Relaxed point defects in Ba3Ta4NbO15 (P4/mbm)

Each is one defect in a periodic cell, named by the atoms that it adds and removes. Nearby atoms may have rearranged, and its site needn't be the most stable one. Unless it was free, the lattice is the bulk crystal's, which may come from another functional.

One O vacancy (Ba18Nb6O89Ta24), relaxed in r2SCAN:
137
Lattice="0 0 11.946 12.641 0 0 0 12.641 0" pbc="T T T"
Ba 4.256 2.235 0.035
O 1.012 2.574 0.002
Ba 10.613 4.062 0.049
O 3.679 5.354 0.001
Ba 6.356 6.333 0.046
O 12.562 6.54 0.019
O 9.034 7.324 0.015
Ba 2.19 8.475 0.036
O 11.706 9.846 0.04
Ba 8.466 10.541 0.028
Ba 12.619 12.571 0.066
Nb 6.28 0.045 1.991
O 4.301 0.068 1.991
O 1.708 0.742 1.991
Ta 9.941 0.916 1.991
O 11.753 1.873 1.991
O 6.224 2.012 1.991
Ta 0.934 2.775 1.991
O 9.051 2.799 1.991
O 2.771 3.563 1.991
Ta 7.303 3.683 1.991
O 0.018 4.374 1.991
O 5.426 4.546 1.991
Ta 3.532 5.44 1.991
O 8.047 5.492 1.991
O 10.561 5.883 1.991
O 1.923 6.476 1.991
Nb 12.428 6.637 1.991
O 4.531 7.191 1.991
Ta 9.256 7.323 1.991
O 7.212 8.125 1.991
Ta 5.455 9.023 1.991
O 9.729 9.276 1.991
Ta 11.733 9.508 1.991
O 3.642 9.89 1.991
O 0.915 10.582 1.991
O 6.413 10.691 1.991
Ta 2.663 11.64 1.991
O 10.86 11.907 1.991
O 8.268 12.6 1.991
Ba 4.256 2.235 3.947
Ba 10.613 4.062 3.933
Ba 6.356 6.333 3.936
Ba 2.19 8.475 3.946
O 11.706 9.846 3.941
Ba 12.619 12.571 3.916
O 6.297 0.032 3.988
O 10.001 1.039 3.995
O 1.012 2.574 3.98
O 7.291 3.698 3.999
O 3.679 5.354 3.981
O 12.562 6.54 3.963
O 9.034 7.324 3.967
O 5.363 8.945 3.99
Ba 8.466 10.541 3.954
O 2.598 11.594 3.995
O 12.615 4.349 5.889
O 1.98 6.396 5.946
O 10.856 11.768 5.89
Nb 6.306 0.013 5.97
O 4.314 0.087 5.966
O 1.77 0.842 5.999
Ta 9.94 0.95 5.963
O 11.785 1.794 5.972
O 6.238 2.004 5.995
Ta 0.979 2.678 5.957
O 9.081 2.755 6.011
O 2.772 3.557 5.979
Ta 7.295 3.627 5.973
O 5.459 4.549 5.973
Ta 3.632 5.367 5.965
O 8.083 5.486 5.961
O 10.656 6.203 6
Nb 0.004 6.33 5.968
O 4.538 7.184 5.981
Ta 9.044 7.262 5.967
O 7.194 8.098 5.957
Ta 5.392 9.023 5.965
O 9.89 9.075 5.974
O 3.581 9.88 5.989
Ta 11.692 9.918 5.975
O 6.408 10.665 5.975
O 0.831 10.873 5.97
Ta 2.699 11.669 5.97
O 8.3 12.576 5.982
O 0.104 8.323 6.087
O 6.293 0.007 7.964
O 10.048 0.928 7.964
Ba 4.2 2.119 7.964
O 0.95 2.659 7.964
O 7.305 3.733 7.964
Ba 10.649 4.118 7.964
O 3.675 5.37 7.964
O 0 6.261 7.964
Ba 6.333 6.326 7.964
O 8.952 7.326 7.964
Ba 2.248 8.358 7.964
O 5.373 8.94 7.964
O 11.581 10.08 7.964
Ba 8.451 10.506 7.964
O 2.613 11.626 7.964
Ba 0.001 12.635 7.964
O 0.104 8.323 9.841
O 1.77 0.842 9.929
O 6.238 2.004 9.933
O 9.081 2.755 9.917
O 2.772 3.557 9.949
O 10.656 6.203 9.928
O 4.538 7.184 9.947
O 3.581 9.88 9.939
O 8.3 12.576 9.946
Nb 6.306 0.013 9.958
O 4.314 0.087 9.961
Ta 9.94 0.95 9.965
O 11.785 1.794 9.956
Ta 0.979 2.678 9.971
Ta 7.295 3.627 9.954
O 12.615 4.349 10.039
O 5.459 4.549 9.955
Ta 3.632 5.367 9.963
O 8.083 5.486 9.967
Nb 0.004 6.33 9.96
O 1.98 6.396 9.982
Ta 9.044 7.262 9.961
O 7.194 8.098 9.97
Ta 5.392 9.023 9.963
O 9.89 9.075 9.954
Ta 11.692 9.918 9.953
O 6.408 10.665 9.953
O 0.831 10.873 9.958
Ta 2.699 11.669 9.958
O 10.856 11.768 10.038
O 6.297 0.032 11.94
O 10.001 1.039 11.932
O 7.291 3.698 11.928
O 5.363 8.945 11.938
O 2.598 11.594 11.933
